Relaxed structures from a DFT study of CHCHO adsorbed on Ir(211)

They can include metastable forms and reference structures, such as a clean host or a free molecule. Learned potentials proposed many of the starting structures, and made any amorphous part.

A slab (C2H2Ir72O), relaxed in rev-vdW-DF2 with the first 36 atoms held:
77
Lattice="10.5678 0 0 -2.1136 10.3543 0 0 0 25" pbc="T T F"
Ir 9.511 0.863 6
Ir 7.397 2.589 6
Ir 5.284 4.314 6
Ir 3.17 6.04 6
Ir 1.057 7.766 6
Ir -1.057 9.492 6
Ir 3.523 0 6.788
Ir 1.409 1.726 6.788
Ir -0.705 3.451 6.788
Ir 7.75 5.177 6.788
Ir 5.636 6.903 6.788
Ir 3.523 8.629 6.788
Ir 5.988 0.863 7.575
Ir 3.875 2.589 7.575
Ir 1.761 4.314 7.575
Ir -0.352 6.04 7.575
Ir 8.102 7.766 7.575
Ir 5.988 9.492 7.575
Ir 0 0 8.363
Ir 8.454 1.726 8.363
Ir 6.341 3.451 8.363
Ir 4.227 5.177 8.363
Ir 2.114 6.903 8.363
Ir 0 8.629 8.363
Ir 2.466 0.863 9.151
Ir 0.352 2.589 9.151
Ir 8.806 4.314 9.151
Ir 6.693 6.04 9.151
Ir 4.579 7.766 9.151
Ir 2.466 9.492 9.151
Ir 7.045 0 9.938
Ir 4.932 1.726 9.938
Ir 2.818 3.451 9.938
Ir 0.705 5.177 9.938
Ir -1.409 6.903 9.938
Ir 7.045 8.629 9.938
Ir 9.498 0.847 10.721
Ir 7.382 2.573 10.717
Ir 5.27 4.296 10.716
Ir 3.156 6.022 10.719
Ir 1.042 7.749 10.716
Ir -1.069 9.473 10.717
Ir 1.389 1.695 11.46
Ir 9.837 3.426 11.46
Ir 7.729 5.159 11.451
Ir 5.605 6.883 11.481
Ir 3.509 8.594 11.481
Ir 1.395 10.33 11.451
Ir 6.001 0.865 12.252
Ir 3.889 2.589 12.259
Ir 1.765 4.318 12.256
Ir -0.355 6.054 12.259
Ir 8.101 7.778 12.252
Ir 5.992 9.495 12.27
Ir 0.002 0.001 13.138
Ir 8.455 1.727 13.137
Ir 6.35 3.457 13.146
Ir 4.226 5.163 13.127
Ir 2.099 6.899 13.126
Ir 0.003 8.639 13.146
Ir 2.461 0.854 13.78
Ir 0.347 2.582 13.781
Ir 8.799 4.307 13.78
Ir 6.699 6.024 13.773
Ir 4.549 7.729 13.841
Ir 2.449 9.494 13.773
Ir 4.882 1.655 14.499
Ir 2.764 3.379 14.5
Ir 0.644 5.11 14.5
Ir 9.099 6.84 14.499
Ir 7.012 8.574 14.564
Ir 4.885 10.31 14.564
O 4.298 7.417 15.914
C 5.806 9.263 16.139
C 4.959 8.229 16.639
H 6.309 9.879 16.898
H 4.837 8.082 17.728

A slab (C2H2Ir72O), relaxed in rev-vdW-DF2 with the first 36 atoms held:
77
Lattice="10.5678 0 0 -2.1136 10.3543 0 0 0 25" pbc="T T F"
Ir 9.511 0.863 6
Ir 7.397 2.589 6
Ir 5.284 4.314 6
Ir 3.17 6.04 6
Ir 1.057 7.766 6
Ir -1.057 9.492 6
Ir 3.523 0 6.788
Ir 1.409 1.726 6.788
Ir -0.705 3.451 6.788
Ir 7.75 5.177 6.788
Ir 5.636 6.903 6.788
Ir 3.523 8.629 6.788
Ir 5.988 0.863 7.575
Ir 3.875 2.589 7.575
Ir 1.761 4.314 7.575
Ir -0.352 6.04 7.575
Ir 8.102 7.766 7.575
Ir 5.988 9.492 7.575
Ir 0 0 8.363
Ir 8.454 1.726 8.363
Ir 6.341 3.451 8.363
Ir 4.227 5.177 8.363
Ir 2.114 6.903 8.363
Ir 0 8.629 8.363
Ir 2.466 0.863 9.151
Ir 0.352 2.589 9.151
Ir 8.806 4.314 9.151
Ir 6.693 6.04 9.151
Ir 4.579 7.766 9.151
Ir 2.466 9.492 9.151
Ir 7.045 0 9.938
Ir 4.932 1.726 9.938
Ir 2.818 3.451 9.938
Ir 0.705 5.177 9.938
Ir -1.409 6.903 9.938
Ir 7.045 8.629 9.938
Ir 9.496 0.846 10.721
Ir 7.383 2.57 10.719
Ir 5.267 4.29 10.718
Ir 3.153 6.018 10.717
Ir 1.038 7.747 10.722
Ir -1.072 9.475 10.717
Ir 1.388 1.705 11.459
Ir 9.848 3.429 11.46
Ir 7.732 5.152 11.455
Ir 5.616 6.875 11.457
Ir 3.498 8.601 11.459
Ir 1.388 10.335 11.454
Ir 5.988 0.875 12.255
Ir 3.864 2.605 12.281
Ir 1.777 4.323 12.289
Ir -0.342 6.048 12.261
Ir 8.113 7.768 12.255
Ir 5.994 9.5 12.252
Ir 0.003 0.002 13.146
Ir 8.46 1.733 13.145
Ir 6.338 3.453 13.141
Ir 4.23 5.181 13.126
Ir 2.111 6.9 13.131
Ir 0.001 8.633 13.147
Ir 2.461 0.84 13.777
Ir 0.349 2.58 13.784
Ir 8.782 4.314 13.779
Ir 6.679 6.024 13.776
Ir 4.573 7.759 13.772
Ir 2.453 9.475 13.774
Ir 4.897 1.629 14.496
Ir 9.075 6.853 14.495
Ir 6.981 8.555 14.496
Ir 4.872 10.28 14.499
Ir 2.789 3.382 14.553
Ir 0.625 5.109 14.563
C 1.201 5.515 16.38
O 2.983 3.925 16.455
C 2.251 4.851 17.003
H 0.72 6.312 16.959
H 2.532 5.079 18.042

A slab (C2H2Ir72O), relaxed in rev-vdW-DF2 with the first 36 atoms held:
77
Lattice="10.5678 0 0 -2.1136 10.3543 0 0 0 25" pbc="T T F"
Ir 9.511 0.863 6
Ir 7.397 2.589 6
Ir 5.284 4.314 6
Ir 3.17 6.04 6
Ir 1.057 7.766 6
Ir -1.057 9.492 6
Ir 3.523 0 6.788
Ir 1.409 1.726 6.788
Ir -0.705 3.451 6.788
Ir 7.75 5.177 6.788
Ir 5.636 6.903 6.788
Ir 3.523 8.629 6.788
Ir 5.988 0.863 7.575
Ir 3.875 2.589 7.575
Ir 1.761 4.314 7.575
Ir -0.352 6.04 7.575
Ir 8.102 7.766 7.575
Ir 5.988 9.492 7.575
Ir 0 0 8.363
Ir 8.454 1.726 8.363
Ir 6.341 3.451 8.363
Ir 4.227 5.177 8.363
Ir 2.114 6.903 8.363
Ir 0 8.629 8.363
Ir 2.466 0.863 9.151
Ir 0.352 2.589 9.151
Ir 8.806 4.314 9.151
Ir 6.693 6.04 9.151
Ir 4.579 7.766 9.151
Ir 2.466 9.492 9.151
Ir 7.045 0 9.938
Ir 4.932 1.726 9.938
Ir 2.818 3.451 9.938
Ir 0.705 5.177 9.938
Ir -1.409 6.903 9.938
Ir 7.045 8.629 9.938
Ir 9.502 0.839 10.707
Ir 7.376 2.57 10.714
Ir 5.274 4.292 10.73
Ir 3.156 6.028 10.714
Ir 1.039 7.746 10.721
Ir -1.071 9.469 10.716
Ir 1.394 1.7 11.453
Ir 9.837 3.426 11.451
Ir 7.712 5.136 11.475
Ir 5.615 6.879 11.455
Ir 3.501 8.609 11.454
Ir 1.385 10.328 11.463
Ir 1.771 4.328 12.247
Ir 5.995 0.863 12.257
Ir 3.877 2.599 12.251
Ir -0.35 6.046 12.256
Ir 8.106 7.769 12.257
Ir 5.982 9.507 12.263
Ir 8.472 1.73 13.074
Ir 4.233 5.183 13.133
Ir 2.125 6.894 13.145
Ir 0.011 8.633 13.14
Ir 8.442 10.352 13.135
Ir 6.374 3.46 13.36
Ir 2.42 0.847 13.781
Ir 0.345 2.574 13.774
Ir 8.844 4.312 13.787
Ir 6.674 6.059 13.781
Ir 4.569 7.786 13.784
Ir 2.459 9.463 13.787
Ir 4.811 1.632 14.483
Ir 2.732 3.383 14.49
Ir 0.662 5.11 14.499
Ir 9.105 6.846 14.504
Ir 7.007 8.556 14.499
Ir 4.92 10.328 14.546
C 6.053 2.976 15.437
H 5.633 3.867 15.923
O 7.534 1.19 16.132
C 7.098 2.382 16.229
H 7.548 2.967 17.051

A slab (C2H2Ir72O), relaxed in rev-vdW-DF2 with the first 36 atoms held:
77
Lattice="10.5678 0 0 -2.1136 10.3543 0 0 0 25" pbc="T T F"
Ir 9.511 0.863 6
Ir 7.397 2.589 6
Ir 5.284 4.314 6
Ir 3.17 6.04 6
Ir 1.057 7.766 6
Ir -1.057 9.492 6
Ir 3.523 0 6.788
Ir 1.409 1.726 6.788
Ir -0.705 3.451 6.788
Ir 7.75 5.177 6.788
Ir 5.636 6.903 6.788
Ir 3.523 8.629 6.788
Ir 5.988 0.863 7.575
Ir 3.875 2.589 7.575
Ir 1.761 4.314 7.575
Ir -0.352 6.04 7.575
Ir 8.102 7.766 7.575
Ir 5.988 9.492 7.575
Ir 0 0 8.363
Ir 8.454 1.726 8.363
Ir 6.341 3.451 8.363
Ir 4.227 5.177 8.363
Ir 2.114 6.903 8.363
Ir 0 8.629 8.363
Ir 2.466 0.863 9.151
Ir 0.352 2.589 9.151
Ir 8.806 4.314 9.151
Ir 6.693 6.04 9.151
Ir 4.579 7.766 9.151
Ir 2.466 9.492 9.151
Ir 7.045 0 9.938
Ir 4.932 1.726 9.938
Ir 2.818 3.451 9.938
Ir 0.705 5.177 9.938
Ir -1.409 6.903 9.938
Ir 7.045 8.629 9.938
Ir 9.496 0.847 10.72
Ir 7.381 2.569 10.715
Ir 5.262 4.294 10.73
Ir 3.156 6.025 10.719
Ir 1.041 7.751 10.722
Ir -1.069 9.478 10.722
Ir 9.848 3.43 11.445
Ir 1.396 1.693 11.471
Ir 7.725 5.153 11.453
Ir 5.617 6.879 11.451
Ir 3.502 8.612 11.45
Ir 1.384 10.334 11.472
Ir 5.981 0.875 12.268
Ir 3.873 2.582 12.287
Ir 1.772 4.317 12.257
Ir -0.35 6.048 12.252
Ir 8.107 7.775 12.255
Ir 5.989 9.501 12.252
Ir 10.561 0.001 13.141
Ir 8.443 1.732 13.147
Ir 6.34 3.456 13.131
Ir -0.003 8.643 13.144
Ir 4.215 5.171 13.156
Ir 2.115 6.907 13.152
Ir 0.282 2.606 13.742
Ir 8.788 4.309 13.776
Ir 6.678 6.03 13.775
Ir 4.563 7.745 13.773
Ir 2.469 9.463 13.771
Ir 2.46 0.841 13.887
Ir 4.955 1.673 14.536
Ir 2.713 3.394 14.545
Ir 0.637 5.13 14.496
Ir 9.094 6.832 14.497
Ir 6.98 8.553 14.5
Ir 4.91 10.266 14.493
C 2.243 1.729 15.812
H 1.236 1.702 16.245
O 4.516 1.468 16.523
C 3.267 1.56 16.784
H 3.008 1.496 17.854
